Relaxed structures: Ag2HgGeTe4

One point defect at a time was put into Ag2HgGeTe4: Ag vacancy (site 2 of 2); Hg vacancy. The perfect cell has 32 atoms. Its lattice was held, and the atoms relaxed.

Ag2HgGeTe4 (I-4), relaxed in GAM (VASP):
{"group": "I-4", "cell": {"a": 6.673, "c": 12.918}, "sites": [["Ag", "2a", 0, 0, 0], ["Ag", "2d", 0, 0.5, 0.75], ["Ge", "2c", 0, 0.5, 0.25], ["Hg", "2b", 0, 0, 0.5], ["Te", "8g", 0.2281, 0.264, 0.1319]]}

Ag2HgGeTe4 (I-4), relaxed in r2SCAN+D3(BJ)+SOC (our DFT code):
{"group": "I-4", "cell": {"a": 6.377, "c": 12.459}, "sites": [["Ag", "2a", 0, 0, 0], ["Ag", "2d", 0, 0.5, 0.75], ["Ge", "2c", 0, 0.5, 0.25], ["Hg", "2b", 0, 0, 0.5], ["Te", "8g", 0.2343, 0.2571, 0.13]]}

Ag2HgGeTe4 (I-4), relaxed in HSE06 (our DFT code):
{"group": "I-4", "cell": {"a": 6.441, "c": 12.516}, "sites": [["Ag", "2a", 0, 0, 0], ["Ag", "2d", 0, 0.5, 0.75], ["Ge", "2c", 0, 0.5, 0.25], ["Hg", "2b", 0, 0, 0.5], ["Te", "8g", 0.2322, 0.261, 0.1307]]}

Ag2HgGeTe4 (I-4), relaxed in LDA (CP2K):
{"group": "I-4", "cell": {"a": 6.296, "c": 12.436}, "sites": [["Ag", "2a", 0, 0, 0], ["Ag", "2d", 0, 0.5, 0.75], ["Ge", "2c", 0, 0.5, 0.25], ["Hg", "2b", 0, 0, 0.5], ["Te", "8g", 0.2352, 0.2529, 0.1299]]}

A neutral Ag vacancy (site 2 of 2) in Ag2HgGeTe4 (I-4), 32-atom cell, relaxed in r2SCAN (our DFT code):
{"group": "I-4", "cell": {"a": 9.084, "c": 25.077}, "sites": [["Ag", "2a", 0, 0, 0], ["Ag", "2c", 0, 0.5, 0.25], ["Ag", "2d", 0, 0.5, 0.75], ["Ag", "8g", 0.2397, 0.249, 0.6225], ["Ge", "4e", 0, 0, 0.2491], ["Ge", "4f", 0, 0.5, 0.5014], ["Hg", "8g", 0.2379, 0.7483, 0.6217], ["Te", "8g", 0.0036, 0.7632, 0.3101], ["Te", "8g", 0.0049, 0.2505, 0.5527], ["Te", "8g", 0.0051, 0.2637, 0.0605], ["Te", "8g", 0.0055, 0.7607, 0.8112]]}

A neutral Ag vacancy (site 2 of 2) in Ag2HgGeTe4 (I-4), 32-atom cell, relaxed in PBEsol (our DFT code):
{"group": "I-4", "cell": {"a": 8.95, "c": 24.989}, "sites": [["Ag", "2a", 0, 0, 0], ["Ag", "2c", 0, 0.5, 0.25], ["Ag", "2d", 0, 0.5, 0.75], ["Ag", "8g", 0.2384, 0.2484, 0.622], ["Ge", "4e", 0, 0, 0.2486], ["Ge", "4f", 0, 0.5, 0.5015], ["Hg", "8g", 0.2378, 0.7495, 0.6219], ["Te", "8g", 0.0053, 0.2446, 0.5521], ["Te", "8g", 0.0056, 0.7597, 0.3104], ["Te", "8g", 0.0063, 0.26, 0.0608], ["Te", "8g", 0.0072, 0.7561, 0.8121]]}

A neutral Ag vacancy (site 2 of 2) in Ag2HgGeTe4 (I-4), 32-atom cell, relaxed in GAM (VASP):
{"group": "I-4", "cell": {"a": 9.436, "c": 25.835}, "sites": [["Ag", "2a", 0, 0, 0], ["Ag", "2c", 0, 0.5, 0.25], ["Ag", "2d", 0, 0.5, 0.75], ["Ag", "8g", 0.2398, 0.2491, 0.6225], ["Ge", "4e", 0, 0, 0.2492], ["Ge", "4f", 0, 0.5, 0.501], ["Hg", "8g", 0.2385, 0.7484, 0.6219], ["Te", "8g", 0.003, 0.7687, 0.3093], ["Te", "8g", 0.0035, 0.2575, 0.5525], ["Te", "8g", 0.0042, 0.2691, 0.0597], ["Te", "8g", 0.0047, 0.7665, 0.8104]]}

A neutral Ag vacancy (site 2 of 2) in Ag2HgGeTe4 (I-4), 32-atom cell, relaxed in r2SCAN+D3(BJ)+SOC (our DFT code):
{"group": "I-4", "cell": {"a": 9.018, "c": 24.918}, "sites": [["Ag", "2a", 0, 0, 0], ["Ag", "2c", 0, 0.5, 0.25], ["Ag", "2d", 0, 0.5, 0.75], ["Ag", "8g", 0.2382, 0.2482, 0.6222], ["Ge", "4e", 0, 0, 0.2487], ["Ge", "4f", 0, 0.5, 0.5014], ["Hg", "8g", 0.2379, 0.7487, 0.6218], ["Te", "8g", 0.0031, 0.7624, 0.3102], ["Te", "8g", 0.0034, 0.2474, 0.5522], ["Te", "8g", 0.0047, 0.2626, 0.0608], ["Te", "8g", 0.0053, 0.7591, 0.8118]]}

A neutral Ag vacancy (site 2 of 2) in Ag2HgGeTe4 (I-4), 32-atom cell, relaxed in HSE06 (our DFT code):
{"group": "I-4", "cell": {"a": 9.109, "c": 25.033}, "sites": [["Ag", "2a", 0, 0, 0], ["Ag", "2c", 0, 0.5, 0.25], ["Ag", "2d", 0, 0.5, 0.75], ["Ag", "8g", 0.2408, 0.2488, 0.6228], ["Ge", "4e", 0, 0, 0.2491], ["Ge", "4f", 0, 0.5, 0.5018], ["Hg", "8g", 0.2396, 0.7483, 0.6217], ["Te", "8g", 0.002, 0.7649, 0.3099], ["Te", "8g", 0.0034, 0.2528, 0.5532], ["Te", "8g", 0.004, 0.2656, 0.0601], ["Te", "8g", 0.004, 0.7628, 0.811]]}

A neutral Ag vacancy (site 2 of 2) in Ag2HgGeTe4 (I-4), 32-atom cell, relaxed in LDA (CP2K):
{"group": "I-4", "cell": {"a": 8.904, "c": 24.872}, "sites": [["Ag", "2a", 0, 0, 0], ["Ag", "2c", 0, 0.5, 0.25], ["Ag", "2d", 0, 0.5, 0.75], ["Ag", "8g", 0.2378, 0.2479, 0.6217], ["Ge", "4e", 0, 0, 0.2484], ["Ge", "4f", 0, 0.5, 0.5015], ["Hg", "8g", 0.2381, 0.75, 0.622], ["Te", "8g", 0.0045, 0.2434, 0.5515], ["Te", "8g", 0.0058, 0.7599, 0.3103], ["Te", "8g", 0.0062, 0.2601, 0.0609], ["Te", "8g", 0.0073, 0.7557, 0.8123]]}

A neutral Hg vacancy in Ag2HgGeTe4 (I-4), 32-atom cell, relaxed in r2SCAN (our DFT code):
{"group": "I-4", "cell": {"a": 9.084, "c": 25.077}, "sites": [["Ag", "4e", 0, 0, 0.2506], ["Ag", "4f", 0, 0.5, 0.0083], ["Ag", "8g", 0.2344, 0.248, 0.1205], ["Ge", "8g", 0.2445, 0.7469, 0.1217], ["Hg", "2b", 0, 0, 0.5], ["Hg", "2c", 0, 0.5, 0.25], ["Hg", "2d", 0, 0.5, 0.75], ["Te", "8g", 0.0074, 0.2459, 0.3172], ["Te", "8g", 0.01, 0.7408, 0.5646], ["Te", "8g", 0.0149, 0.2446, 0.8164], ["Te", "8g", 0.0195, 0.7701, 0.058]]}

A neutral Hg vacancy in Ag2HgGeTe4 (I-4), 32-atom cell, relaxed in PBEsol (our DFT code):
{"group": "I-4", "cell": {"a": 8.95, "c": 24.989}, "sites": [["Ag", "4e", 0, 0, 0.2514], ["Ag", "4f", 0, 0.5, 0.0084], ["Ag", "8g", 0.2328, 0.2473, 0.1196], ["Ge", "8g", 0.2434, 0.7476, 0.121], ["Hg", "2b", 0, 0, 0.5], ["Hg", "2c", 0, 0.5, 0.25], ["Hg", "2d", 0, 0.5, 0.75], ["Te", "8g", 0.0029, 0.2456, 0.3176], ["Te", "8g", 0.0053, 0.7384, 0.564], ["Te", "8g", 0.0103, 0.2424, 0.8162], ["Te", "8g", 0.0168, 0.7746, 0.0553]]}

A neutral Hg vacancy in Ag2HgGeTe4 (I-4), 32-atom cell, relaxed in GAM (VASP):
{"group": "I-4", "cell": {"a": 9.436, "c": 25.835}, "sites": [["Ag", "4e", 0, 0, 0.2505], ["Ag", "4f", 0, 0.5, 0.0072], ["Ag", "8g", 0.2367, 0.2475, 0.1213], ["Ge", "8g", 0.2448, 0.7468, 0.1227], ["Hg", "2b", 0, 0, 0.5], ["Hg", "2c", 0, 0.5, 0.25], ["Hg", "2d", 0, 0.5, 0.75], ["Te", "8g", 0.0131, 0.2467, 0.3174], ["Te", "8g", 0.0179, 0.7432, 0.5655], ["Te", "8g", 0.0208, 0.2455, 0.8167], ["Te", "8g", 0.023, 0.7657, 0.0608]]}

A neutral Hg vacancy in Ag2HgGeTe4 (I-4), 32-atom cell, relaxed in r2SCAN+D3(BJ)+SOC (our DFT code):
{"group": "I-4", "cell": {"a": 9.018, "c": 24.918}, "sites": [["Ag", "4e", 0, 0, 0.2508], ["Ag", "4f", 0, 0.5, 0.0092], ["Ag", "8g", 0.2303, 0.2482, 0.1197], ["Ge", "8g", 0.2456, 0.7472, 0.1214], ["Hg", "2b", 0, 0, 0.5], ["Hg", "2c", 0, 0.5, 0.25], ["Hg", "2d", 0, 0.5, 0.75], ["Te", "8g", 0.0059, 0.2468, 0.3172], ["Te", "8g", 0.0064, 0.7408, 0.5644], ["Te", "8g", 0.0131, 0.2451, 0.8163], ["Te", "8g", 0.022, 0.7744, 0.0563]]}

A neutral Hg vacancy in Ag2HgGeTe4 (I-4), 32-atom cell, relaxed in HSE06 (our DFT code):
{"group": "I-4", "cell": {"a": 9.109, "c": 25.033}, "sites": [["Ag", "4e", 0, 0, 0.2503], ["Ag", "4f", 0, 0.5, 0.0065], ["Ag", "8g", 0.2376, 0.2477, 0.1218], ["Ge", "8g", 0.245, 0.7468, 0.1226], ["Hg", "2b", 0, 0, 0.5], ["Hg", "2c", 0, 0.5, 0.25], ["Hg", "2d", 0, 0.5, 0.75], ["Te", "8g", 0.0099, 0.247, 0.3165], ["Te", "8g", 0.0131, 0.7435, 0.565], ["Te", "8g", 0.0167, 0.2462, 0.8161], ["Te", "8g", 0.0186, 0.7676, 0.0601]]}

A neutral Hg vacancy in Ag2HgGeTe4 (I-4), 32-atom cell, relaxed in LDA (CP2K):
{"group": "I-4", "cell": {"a": 8.904, "c": 24.872}, "sites": [["Ag", "4e", 0, 0, 0.2517], ["Ag", "4f", 0, 0.5, 0.0085], ["Ag", "8g", 0.233, 0.2469, 0.1195], ["Ge", "8g", 0.2435, 0.7478, 0.121], ["Hg", "2b", 0, 0, 0.5], ["Hg", "2c", 0, 0.5, 0.25], ["Hg", "2d", 0, 0.5, 0.75], ["Te", "8g", 0.0027, 0.246, 0.3177], ["Te", "8g", 0.0051, 0.7382, 0.5639], ["Te", "8g", 0.0101, 0.2424, 0.8162], ["Te", "8g", 0.0173, 0.7761, 0.0551]]}
